Relaxed surfaces of InBO3 (R-3c)

Miller indices refer to the conventional cell with roughly a = 4.8 Å, c = 15.4 Å. A slab's termination, or an adsorbate's site, needn't be the most stable one. Unless it was free, the lattice is the bulk crystal's, which may come from another functional.

A (10-14) slab with H2O added as an adsorbate (B12H2In12O37), relaxed in r2SCAN with the first 36 atoms held:
63
Lattice="4.8409 7.6144 0 -4.8409 7.6144 0 0 0 21.6524" pbc="T T F"
O 0.776 3.149 5.928
O -0.776 6.956 5.928
O 4.065 6.956 5.928
O 0.776 10.763 5.928
B -0.066 0.229 6.646
B 0.066 4.036 6.646
O -1.336 4.051 6.612
B -0.066 7.844 6.646
O -3.505 7.858 6.612
O 1.336 7.858 6.612
O -1.336 11.666 6.612
B 0.066 11.651 6.646
In -2.374 5.981 6.794
In 2.467 5.981 6.794
In -2.467 9.788 6.794
In 2.374 9.788 6.794
O -0.7 1.168 7.489
O 0.7 4.976 7.489
O -0.7 8.783 7.489
O 0.7 12.59 7.489
O -1.733 6.265 8.812
O 3.108 6.265 8.812
O -3.108 10.072 8.812
O 1.733 10.072 8.812
In 0 1.459 9.576
O -1.044 3.363 9.576
In 0 5.266 9.576
O -3.797 7.17 9.576
B -2.423 7.17 9.576
O 1.044 7.17 9.576
B 2.418 7.17 9.576
In 0 9.074 9.576
B -2.418 10.977 9.576
O -1.044 10.977 9.576
B 2.423 10.977 9.576
In 0 12.881 9.576
O 1.731 4.262 10.346
O -1.738 8.083 10.336
O 3.107 8.075 10.341
O 1.734 11.87 10.365
O -0.705 5.598 11.606
O 0.712 1.764 11.661
O 0.654 9.324 11.675
O -0.721 13.179 11.667
In 2.368 4.535 12.349
In -2.383 8.334 12.342
In 2.446 8.351 12.348
O -1.353 2.636 12.506
B 0.035 2.665 12.491
In -2.48 4.556 12.451
O -3.529 6.5 12.532
B -0.066 6.496 12.46
O 1.331 6.465 12.545
O -1.385 10.265 12.535
B 0.025 10.28 12.505
B -0.088 14.121 12.507
O 0.719 3.579 13.24
O -0.781 7.352 13.241
O 4.043 7.391 13.232
O 0.72 11.168 13.215
H -0.533 4.403 14.175
O -1.393 4.858 14.379
H -1.186 5.811 14.426

A (10-14) slab with H2O added as an adsorbate (B12H2In12O37), relaxed in HSE06+D4 with the first 36 atoms held:
63
Lattice="4.8409 7.6144 0 -4.8409 7.6144 0 0 0 21.6524" pbc="T T F"
O 0.776 3.149 5.928
O -0.776 6.956 5.928
O 4.065 6.956 5.928
O 0.776 10.763 5.928
B -0.066 0.229 6.646
B 0.066 4.036 6.646
O -1.336 4.051 6.612
B -0.066 7.844 6.646
O -3.505 7.858 6.612
O 1.336 7.858 6.612
O -1.336 11.666 6.612
B 0.066 11.651 6.646
In -2.374 5.981 6.794
In 2.467 5.981 6.794
In -2.467 9.788 6.794
In 2.374 9.788 6.794
O -0.7 1.168 7.489
O 0.7 4.976 7.489
O -0.7 8.783 7.489
O 0.7 12.59 7.489
O -1.733 6.265 8.812
O 3.108 6.265 8.812
O -3.108 10.072 8.812
O 1.733 10.072 8.812
In 0 1.459 9.576
O -1.044 3.363 9.576
In 0 5.266 9.576
O -3.797 7.17 9.576
B -2.423 7.17 9.576
O 1.044 7.17 9.576
B 2.418 7.17 9.576
In 0 9.074 9.576
B -2.418 10.977 9.576
O -1.044 10.977 9.576
B 2.423 10.977 9.576
In 0 12.881 9.576
O 1.73 4.263 10.335
O -1.737 8.083 10.326
O 3.108 8.076 10.33
O 1.733 11.871 10.355
O 0.714 1.762 11.646
O -0.708 5.596 11.586
O 0.655 9.322 11.661
O -0.726 13.176 11.652
In 2.364 4.535 12.324
In -2.385 8.33 12.319
In 2.445 8.352 12.322
In -2.485 4.554 12.426
B -0.068 6.496 12.43
O -1.352 2.634 12.48
B 0.033 2.665 12.465
O -3.537 6.5 12.509
O 1.326 6.466 12.513
O -1.385 10.263 12.512
B 0.021 10.278 12.481
B -0.092 14.121 12.482
O 0.717 3.583 13.204
O -0.788 7.346 13.206
O 4.034 7.389 13.198
O 0.719 11.168 13.181
H -0.532 4.398 14.131
O -1.386 4.861 14.336
H -1.182 5.812 14.375

A (10-14) slab with NH3 added as an adsorbate (B12H3In12NO36), relaxed in HSE06+D4 with the first 36 atoms held:
64
Lattice="4.8409 7.6144 0 -4.8409 7.6144 0 0 0 21.6524" pbc="T T F"
O 0.776 3.149 5.928
O -0.776 6.956 5.928
O 4.065 6.956 5.928
O 0.776 10.763 5.928
B -0.066 0.229 6.646
B 0.066 4.036 6.646
O -1.336 4.051 6.612
B -0.066 7.844 6.646
O -3.505 7.858 6.612
O 1.336 7.858 6.612
O -1.336 11.666 6.612
B 0.066 11.651 6.646
In -2.374 5.981 6.794
In 2.467 5.981 6.794
In -2.467 9.788 6.794
In 2.374 9.788 6.794
O -0.7 1.168 7.489
O 0.7 4.976 7.489
O -0.7 8.783 7.489
O 0.7 12.59 7.489
O -1.733 6.265 8.812
O 3.108 6.265 8.812
O -3.108 10.072 8.812
O 1.733 10.072 8.812
In 0 1.459 9.576
O -1.044 3.363 9.576
In 0 5.266 9.576
O -3.797 7.17 9.576
B -2.423 7.17 9.576
O 1.044 7.17 9.576
B 2.418 7.17 9.576
In 0 9.074 9.576
B -2.418 10.977 9.576
O -1.044 10.977 9.576
B 2.423 10.977 9.576
In 0 12.881 9.576
O 1.735 4.277 10.321
O 3.111 8.072 10.332
O 1.732 11.882 10.329
O -1.735 8.063 10.359
O 0.7 1.787 11.6
O -0.711 13.176 11.636
O -0.662 5.524 11.653
O 0.728 9.368 11.654
In -2.447 4.545 12.317
In 2.384 4.532 12.307
In 2.483 8.343 12.322
B 0.068 2.695 12.445
In -2.365 8.368 12.426
O -1.327 2.663 12.531
O -3.499 6.431 12.495
B -0.026 6.468 12.484
O 1.377 6.461 12.508
O -1.296 10.319 12.502
B 0.096 10.316 12.483
B -0.044 14.08 12.47
O 0.784 3.566 13.195
O -0.733 7.337 13.205
O 4.096 7.366 13.208
O 0.816 11.187 13.213
H -4.18 8.18 14.376
N -3.282 8.666 14.451
H -3.452 9.651 14.626
H -2.723 8.26 15.188
